Relaxed surfaces of NiHf2 (I4/mcm)

Miller indices refer to the conventional cell with roughly a = 6.4 Å, c = 5.2 Å. A slab's termination, or an adsorbate's site, needn't be the most stable one. Unless it was free, the lattice is the bulk crystal's, which may come from another functional.

A (101) slab (16 Hf and 8 Ni atoms), relaxed in r2SCAN:
24
Lattice="5.2123 0 0 1.3117 5.0446 0 0 0 29.8404" pbc="T T F"
Hf 4.726 4.954 7.601
Ni 0.735 0.517 7.909
Hf 2.009 2.931 8.23
Hf 4.547 2.186 9.532
Ni 5.827 4.507 9.82
Hf 1.94 0.167 10.167
Hf 1.95 2.833 11.537
Ni 4.548 3.52 11.898
Hf 4.578 0.814 12.236
Hf 1.93 0.161 13.564
Ni 3.245 2.508 13.908
Hf 5.853 3.197 14.255
Hf 4.537 0.806 15.585
Ni 1.933 1.495 15.932
Hf 3.248 3.843 16.276
Hf 5.812 3.19 17.605
Ni 0.63 0.483 17.942
Hf 3.227 1.17 18.304
Hf 3.238 3.836 19.674
Ni 5.875 4.541 20.02
Hf 0.631 1.818 20.309
Hf 3.169 1.073 21.61
Ni 4.443 3.487 21.931
Hf 1.764 4.094 22.24

A (211) slab (20 Hf and 10 Ni atoms), relaxed in r2SCAN:
30
Lattice="5.2123 0 0 1.2772 8.1474 0 0 0 26.2666" pbc="T T F"
Ni 1.921 7.268 7.627
Hf 4.603 3.42 7.942
Hf 1.917 1.41 8.183
Hf 4.517 6.787 8.185
Ni 4.447 1.002 8.618
Hf 1.907 4.704 8.684
Ni 3.203 2.832 9.992
Hf 1.924 7.277 10.147
Hf 4.561 5.178 10.578
Hf 0.603 2.397 10.651
Hf 3.219 0.316 11.003
Ni 1.953 4.734 11.296
Ni 5.852 6.604 12.522
Hf 3.255 2.844 12.708
Hf 0.604 0.741 13.112
Hf 3.262 6.184 13.155
Hf 5.824 4.081 13.559
Ni 3.226 0.321 13.744
Ni 1.913 2.19 14.971
Hf 5.859 6.609 15.264
Hf 3.263 4.527 15.616
Hf 4.518 1.746 15.689
Hf 3.22 7.795 16.12
Ni 0.664 4.092 16.275
Hf 1.959 2.221 17.583
Ni 4.632 5.922 17.649
Hf 4.561 0.138 18.082
Hf 1.949 5.514 18.084
Hf 4.476 3.504 18.324
Ni 3.222 7.804 18.639

A (110) slab (12 Hf and 6 Ni atoms), relaxed in r2SCAN with the first 6 atoms held:
18
Lattice="5.2296 0 0 2.6148 4.509 0 0 0 27.0393" pbc="T T F"
Hf 2.615 2.255 12.009
Ni 1.307 0 12.776
Ni 3.922 0 12.776
Hf 5.23 2.255 13.542
Hf 2.615 0.767 15.03
Hf 2.615 3.742 15.03
Hf 5.23 2.255 7.707
Ni 1.307 0 8.218
Ni 3.922 0 8.218
Hf 2.615 2.255 9.091
Hf 5.23 0.768 10.48
Hf 5.23 3.741 10.48
Hf 5.23 2.255 16.495
Ni 1.307 0 17.261
Ni 3.922 0 17.261
Hf 2.615 2.255 18.212
Hf 5.23 0.828 19.295
Hf 5.23 3.681 19.295

A (100) slab (40 Hf and 20 Ni atoms), relaxed in r2SCAN:
60
Lattice="5.2296 0 0 0 12.7535 0 0 0 30.9418" pbc="T T F"
Ni 1.307 12.745 7.682
Ni 3.922 12.745 7.682
Hf 2.615 2.144 8.663
Hf 0 4.293 8.7
Hf 2.615 8.446 8.701
Hf 0 10.597 8.665
Hf 0 0.957 9.662
Hf 2.615 5.334 9.699
Hf 0 7.41 9.7
Hf 2.615 11.783 9.664
Ni 1.301 3.168 10.602
Ni 3.929 3.168 10.602
Ni 1.314 9.575 10.606
Ni 3.915 9.575 10.606
Hf 0 5.361 11.711
Hf 2.615 7.386 11.711
Hf 2.615 1.035 11.809
Hf 0 11.706 11.811
Hf 0 2.177 12.8
Hf 2.615 4.234 12.79
Hf 0 8.511 12.796
Hf 2.615 10.57 12.805
Ni 1.308 6.374 13.881
Ni 3.922 6.374 13.881
Ni 1.306 12.751 13.909
Ni 3.923 12.751 13.909
Hf 2.615 2.161 14.918
Hf 0 4.262 14.914
Hf 2.615 8.484 14.925
Hf 0 10.59 14.925
Hf 0 1.081 16.017
Hf 2.615 5.303 16.028
Hf 0 7.404 16.024
Hf 2.615 11.728 16.017
Ni 1.309 9.567 17.033
Ni 3.921 9.567 17.033
Ni 1.307 3.191 17.061
Ni 3.923 3.191 17.061
Hf 2.615 1.054 18.145
Hf 2.615 7.388 18.142
Hf 0 11.748 18.137
Hf 0 5.331 18.152
Hf 0 8.53 19.132
Hf 2.615 10.612 19.131
Hf 0 2.179 19.231
Hf 2.615 4.204 19.231
Ni 1.314 6.397 20.34
Ni 3.915 6.397 20.34
Ni 1.3 12.743 20.336
Ni 3.929 12.743 20.336
Hf 2.615 2.155 21.242
Hf 0 4.232 21.242
Hf 2.615 8.608 21.28
Hf 0 10.535 21.278
Hf 0 1.119 22.241
Hf 2.615 5.272 22.242
Hf 0 7.421 22.279
Hf 2.615 11.721 22.277
Ni 1.307 9.573 23.26
Ni 3.922 9.573 23.26

A (312) slab (28 Hf and 14 Ni atoms), relaxed in r2SCAN:
42
Lattice="5.2123 0 0 -0.0345 12.7746 0 0 0 25.6669" pbc="T T F"
Hf 3.405 2.8 7.702
Hf 0.759 4.851 7.793
Ni 0.713 2.357 8.176
Ni 3.27 8.805 8.175
Hf 0.646 8.22 8.603
Hf 3.283 6.063 8.712
Hf 1.965 0.234 9.147
Hf 4.53 10.95 9.127
Ni 1.847 10.444 9.473
Ni 4.529 3.957 9.667
Hf 4.494 1.298 10.237
Hf 1.95 3.396 10.227
Hf 0.698 6.177 10.63
Hf 3.28 8.323 10.639
Ni 0.584 11.984 11.189
Ni 3.286 5.603 11.266
Hf 0.638 9.335 11.729
Hf 3.197 11.431 11.746
Hf 1.897 1.308 12.325
Hf 4.568 3.487 12.316
Ni 1.979 7.219 12.801
Ni 4.511 0.77 12.866
Hf 4.593 6.681 13.342
Hf 1.921 4.502 13.351
Hf 3.258 9.332 13.921
Hf 0.605 11.429 13.938
Ni 3.203 2.386 14.4
Ni 0.658 8.78 14.478
Hf 0.579 1.812 15.037
Hf 3.175 12.441 15.028
Hf 4.539 4.594 15.44
Hf 1.995 6.692 15.43
Ni 1.961 4.032 16
Ni 4.608 10.32 16.194
Hf 4.525 7.756 16.52
Hf 1.925 9.814 16.54
Hf 3.206 1.927 16.955
Hf 0.597 12.544 17.064
Ni 0.564 5.632 17.491
Ni 3.185 11.959 17.491
Hf 0.518 3.139 17.874
Hf 3.084 5.19 17.965

A (310) slab (24 Hf and 12 Ni atoms), relaxed in r2SCAN:
36
Lattice="5.2296 0 0 2.6148 10.0825 0 0 0 25.7683" pbc="T T F"
Hf 2.615 6.117 7.627
Hf 2.615 9.953 7.737
Ni 1.192 3.978 7.779
Ni 4.038 3.978 7.779
Hf 2.615 1.761 8.277
Hf 5.23 8.395 8.304
Hf 5.23 5.749 9.495
Hf 5.23 2.507 9.566
Ni 1.321 0.043 9.831
Ni 3.908 0.043 9.831
Hf 2.615 7.653 10.012
Hf 2.615 4.397 10.16
Hf 2.615 1.792 11.496
Hf 5.23 8.393 11.526
Ni 3.912 6.087 11.902
Ni 6.547 6.087 11.902
Hf 5.23 0.327 12.184
Hf 5.23 3.748 12.197
Hf 2.615 4.318 13.571
Hf 2.615 7.739 13.585
Ni 1.297 1.979 13.866
Ni 3.933 1.979 13.866
Hf 5.23 9.755 14.243
Hf 5.23 6.274 14.272
Hf 5.23 3.669 15.608
Hf 5.23 0.413 15.756
Ni 3.936 8.023 15.937
Ni 6.523 8.023 15.937
Hf 2.615 5.559 16.203
Hf 2.615 2.317 16.273
Hf 5.23 6.305 17.492
Hf 5.23 9.753 17.465
Ni 1.423 4.088 17.989
Ni 3.807 4.088 17.989
Hf 2.615 8.195 18.031
Hf 5.23 1.949 18.141

A (332) slab (32 Hf and 16 Ni atoms), relaxed in r2SCAN:
48
Lattice="9.048 0 0 0 9.0181 0 0 0 24.1479" pbc="T T F"
Ni 7.871 4.622 7.612
Hf 6.353 6.764 7.587
Ni 7.871 8.905 7.612
Hf 3.495 5.353 7.721
Hf 0.41 6.764 7.653
Hf 3.495 8.174 7.721
Ni 5.579 0.106 8.726
Hf 7.171 2.255 8.718
Ni 5.579 4.403 8.726
Hf 4.097 2.255 8.827
Hf 1.109 0.7 8.908
Hf 1.109 3.809 8.908
Hf 7.866 5.279 10.037
Hf 7.866 8.248 10.037
Ni 3.383 0.054 10.131
Ni 3.383 4.455 10.131
Hf 1.876 6.764 10.08
Hf 4.917 6.764 10.135
Hf 8.607 2.255 11.301
Ni 1.111 0.005 11.447
Hf 5.666 0.757 11.415
Hf 5.666 3.752 11.415
Ni 1.111 4.504 11.447
Hf 2.623 2.255 11.474
Ni 7.937 4.514 12.701
Hf 3.382 5.266 12.733
Hf 6.425 6.764 12.674
Hf 3.382 8.261 12.733
Ni 7.937 9.013 12.701
Hf 0.441 6.764 12.847
Hf 4.13 2.255 14.013
Ni 5.665 4.563 14.017
Ni 5.665 8.964 14.017
Hf 1.182 0.77 14.111
Hf 7.172 2.255 14.068
Hf 1.182 3.739 14.111
Hf 7.938 5.209 15.239
Hf 7.938 8.318 15.239
Hf 4.951 6.764 15.321
Ni 3.469 4.615 15.422
Hf 1.877 6.764 15.43
Ni 3.469 8.912 15.422
Hf 5.553 0.844 16.427
Hf 5.553 3.665 16.427
Ni 1.177 0.113 16.536
Hf 8.638 2.255 16.495
Ni 1.177 4.396 16.536
Hf 2.695 2.255 16.561

A (001) slab (20 Hf and 10 Ni atoms), relaxed in r2SCAN with the first 12 atoms held:
30
Lattice="6.3767 0 0 0 6.3767 0 0 0 26.7665" pbc="T T F"
Ni 0 0 11.422
Ni 3.188 3.188 11.422
Hf 4.24 1.052 12.73
Hf 1.052 2.136 12.73
Hf 5.325 4.24 12.73
Hf 2.136 5.325 12.73
Ni 0 0 14.037
Ni 3.188 3.188 14.037
Hf 2.136 1.052 15.344
Hf 5.325 2.136 15.344
Hf 1.052 4.24 15.344
Hf 4.24 5.325 15.344
Hf 4.211 1.022 7.642
Hf 1.022 2.166 7.642
Hf 5.354 4.211 7.642
Hf 2.166 5.354 7.642
Ni 0 0 8.806
Ni 3.188 3.188 8.806
Hf 2.155 1.034 10.077
Hf 5.343 2.155 10.077
Hf 1.034 4.222 10.077
Hf 4.222 5.343 10.077
Ni 0 0 16.622
Ni 3.188 3.188 16.622
Hf 4.297 1.109 17.954
Hf 1.109 2.079 17.954
Hf 5.268 4.297 17.954
Hf 2.079 5.268 17.954
Ni 0 0 19.112
Ni 3.188 3.188 19.112

A (112) slab (20 Hf and 10 Ni atoms), relaxed in r2SCAN:
30
Lattice="5.2123 0 0 0 9.0181 0 0 0 25.5406" pbc="T T F"
Hf 1.942 2.255 7.701
Ni 0.707 0.071 8.309
Ni 0.707 4.438 8.309
Hf 3.389 5.149 8.315
Hf 3.389 8.379 8.315
Hf 4.506 2.255 9.103
Hf 0.701 6.764 9.626
Hf 1.928 0.758 10.502
Hf 1.928 3.751 10.502
Ni 4.542 4.555 10.535
Ni 4.542 8.972 10.535
Hf 3.221 6.764 11.185
Hf 4.571 2.255 12.054
Ni 3.245 4.524 12.77
Hf 0.639 5.303 12.77
Hf 0.639 8.224 12.77
Ni 3.245 9.003 12.77
Hf 1.918 2.255 13.486
Hf 3.268 6.764 14.356
Hf 4.562 0.758 15.039
Hf 4.562 3.751 15.039
Ni 1.948 4.555 15.006
Ni 1.948 8.972 15.006
Hf 0.577 6.764 15.915
Hf 1.983 2.255 16.437
Ni 0.57 0.071 17.232
Ni 0.57 4.438 17.232
Hf 3.101 5.149 17.225
Hf 3.101 8.379 17.225
Hf 4.548 2.255 17.84

A (321) slab (28 Hf and 14 Ni atoms), relaxed in r2SCAN with the first 15 atoms held:
42
Lattice="5.2123 0 0 -1.3462 12.1756 0 0 0 26.5852" pbc="T T F"
Hf 4.549 0.478 11.404
Ni 1.933 6.923 11.546
Hf 3.228 9.308 11.671
Hf -0.673 6.639 12.258
Ni 0.621 9.024 12.384
Hf 4.564 3.293 12.526
Hf 1.926 4.68 13.079
Ni -0.69 11.125 13.221
Hf 1.95 1.335 13.347
Hf 1.916 10.841 13.934
Ni 4.556 1.051 14.059
Hf 1.94 7.496 14.201
Hf -0.698 8.882 14.754
Ni 3.245 3.152 14.897
Hf 4.539 5.537 15.022
Hf 0.67 2.67 7.729
Hf 3.088 4.082 8.281
Ni 0.589 10.732 8.33
Hf 3.187 0.93 8.383
Ni 0.503 0.573 8.929
Hf 3.183 10.392 8.959
Hf 3.312 7.135 9.389
Hf 0.632 8.494 9.833
Ni 4.504 2.738 9.858
Hf 0.61 5.12 9.92
Hf 1.887 2.424 10.61
Ni 3.227 4.849 10.681
Hf 0.615 11.304 10.79
Hf 0.622 2.852 15.657
Ni 1.962 5.275 15.759
Hf -0.67 11.677 15.911
Hf 3.232 0.859 16.49
Hf 1.97 9.74 16.639
Ni 0.673 7.349 16.717
Hf 3.255 7.06 17.245
Hf 3.261 3.697 17.422
Ni -0.624 9.369 17.441
Hf 0.566 5.117 17.863
Hf 0.609 1.692 18.305
Ni 3.266 11.445 18.261
Hf 0.605 11.222 18.782
Ni 3.199 1.327 18.931

A (111) slab (28 Hf and 14 Ni atoms), relaxed in r2SCAN:
42
Lattice="8.2469 0 0 -3.3162 7.5508 0 0 0 26.9523" pbc="T T F"
Ni -0.851 5.876 7.767
Hf 4.944 4.763 7.957
Hf 1.724 5.193 8.505
Hf 3.36 7.538 8.533
Hf 3.318 0.523 8.899
Ni 3.193 3.196 9.146
Ni -2.511 7.092 9.153
Hf 0.778 2.168 9.478
Hf 5.705 2.519 10.09
Hf -0.924 5.043 10.063
Hf 4.11 5.364 10.651
Ni 7.438 0.6 10.885
Ni 1.536 4.273 10.88
Hf 1.601 7.033 11.137
Hf 3.262 2.33 11.752
Hf -1.663 7.406 11.757
Hf -0.022 2.707 12.357
Ni 5.761 1.633 12.623
Ni -0.036 5.396 12.635
Hf 5.713 4.343 12.913
Hf 2.463 4.693 13.471
Hf 4.083 7.189 13.482
Hf 0.832 7.539 14.04
Ni 4.1 2.698 14.329
Ni -1.665 6.486 14.317
Hf 1.636 1.624 14.596
Hf 6.599 2.001 15.2
Hf -0.038 4.476 15.196
Hf 4.945 4.849 15.816
Ni 0.079 0.058 16.072
Ni 2.423 3.731 16.068
Hf 2.436 6.518 16.301
Hf 4.156 1.812 16.862
Hf -0.778 6.838 16.889
Hf 0.836 2.163 17.474
Ni 6.668 1.135 17.807
Ni 0.809 4.79 17.8
Hf 6.544 3.808 18.053
Hf 3.185 4.344 18.419
Hf 4.821 6.688 18.447
Hf 1.601 7.119 18.995
Ni -0.851 6.006 19.185

A (301) slab (48 Hf and 24 Ni atoms), relaxed in r2SCAN:
72
Lattice="9.048 0 0 4.5538 11.9354 0 0 0 26.8347" pbc="T T F"
Hf 12.401 9.299 7.755
Hf 5.676 11.133 7.758
Ni 10.279 10.678 8.148
Ni 3.494 4.672 8.231
Hf 2.639 2.125 8.626
Hf 6.323 8.016 8.627
Hf 9.484 8.097 8.62
Hf 8.686 2.081 8.704
Ni 12.539 11.606 8.883
Ni 5.706 5.467 9.013
Hf 5.663 1.071 9.531
Hf 10.217 4.923 9.473
Hf 3.436 6.991 9.543
Hf 8.017 10.811 9.504
Ni 7.987 6.323 9.78
Ni 1.195 0.435 9.919
Hf 7.19 3.825 10.532
Hf 4.114 3.926 10.518
Hf 4.976 9.751 10.45
Hf 10.981 9.846 10.469
Ni 3.444 1.289 10.886
Ni 10.227 7.209 10.886
Hf 7.953 0.695 11.448
Hf 1.1 2.788 11.421
Hf 5.714 6.637 11.45
Hf 7.961 8.63 11.398
Ni 5.661 2.131 11.937
Ni 3.436 8.096 11.971
Hf 2.629 5.54 12.45
Hf 8.681 5.572 12.427
Hf 9.504 11.494 12.393
Hf 6.461 11.553 12.408
Ni 5.712 8.953 12.917
Ni 7.921 2.982 12.983
Hf 3.388 2.406 13.408
Hf 5.678 4.422 13.429
Hf 10.21 8.375 13.406
Hf 12.501 10.391 13.427
Ni 10.177 3.843 13.917
Ni 7.967 9.814 13.852
Hf 9.427 1.244 14.427
Hf 6.385 1.303 14.441
Hf 7.208 7.224 14.408
Hf 4.212 7.257 14.385
Ni 3.404 4.7 14.864
Ni 10.228 10.665 14.898
Hf 3.382 0.166 15.387
Hf 7.928 4.167 15.437
Hf 10.174 6.159 15.385
Hf 5.74 10.008 15.414
Ni 5.662 5.587 15.949
Ni 12.444 11.508 15.949
Hf 11.775 8.871 16.317
Hf 8.698 8.972 16.302
Hf 1.864 3.045 16.385
Hf 4.907 2.951 16.366
Ni 1.092 0.426 16.916
Ni 7.902 6.473 17.055
Hf 7.872 1.986 17.331
Hf 3.405 5.805 17.292
Hf 10.226 11.725 17.304
Hf 5.672 7.873 17.361
Ni 10.182 7.329 17.822
Ni 3.35 1.191 17.952
Hf 7.202 10.715 18.13
Hf 6.404 4.699 18.215
Hf 9.566 4.781 18.208
Hf 4.201 10.671 18.208
Ni 3.346 8.125 18.604
Ni 5.609 2.119 18.687
Hf 1.165 1.663 19.076
Hf 3.488 3.497 19.08

A (103) slab (28 Hf and 14 Ni atoms), relaxed in r2SCAN:
42
Lattice="6.3767 0 0 -3.1884 9.9161 0 0 0 26.2156" pbc="T T F"
Hf 0.916 2.172 7.735
Ni 0.076 6.54 7.785
Hf 4.104 0.997 8.03
Hf -1.054 8.836 8.429
Ni 3.156 3.352 8.528
Hf 2.085 7.873 8.694
Hf 4.328 5.778 9.101
Ni -0.011 0.396 9.26
Hf 1.123 4.821 9.451
Hf 5.321 2.822 10.038
Ni -0.019 7.173 10.196
Hf 2.137 1.722 10.32
Hf 1.005 9.602 10.853
Ni 3.219 4.18 11.026
Hf -2.186 8.541 11.122
Hf 2.156 6.531 11.687
Ni -0.01 1.051 11.856
Hf -1.024 5.452 11.976
Hf 1.071 3.447 12.568
Ni -0.031 7.859 12.68
Hf 4.239 2.388 12.845
Hf 2.138 0.37 13.371
Ni 3.219 4.815 13.535
Hf 2.118 9.227 13.648
Hf -2.164 7.222 14.239
Ni 0.01 1.707 14.36
Hf 1.033 6.143 14.529
Hf -1.003 4.133 15.093
Ni -0.031 8.494 15.189
Hf 2.183 3.072 15.363
Hf 4.24 1.036 15.895
Ni 3.207 5.501 16.019
Hf -2.133 9.852 16.178
Hf 2.065 7.854 16.764
Ni 0.011 2.362 16.955
Hf -1.14 6.896 17.115
Hf 1.104 4.801 17.522
Ni 0.032 9.322 17.687
Hf 4.242 3.838 17.786
Hf 2.273 1.761 18.186
Ni 3.112 6.134 18.43
Hf 5.461 0.586 18.48
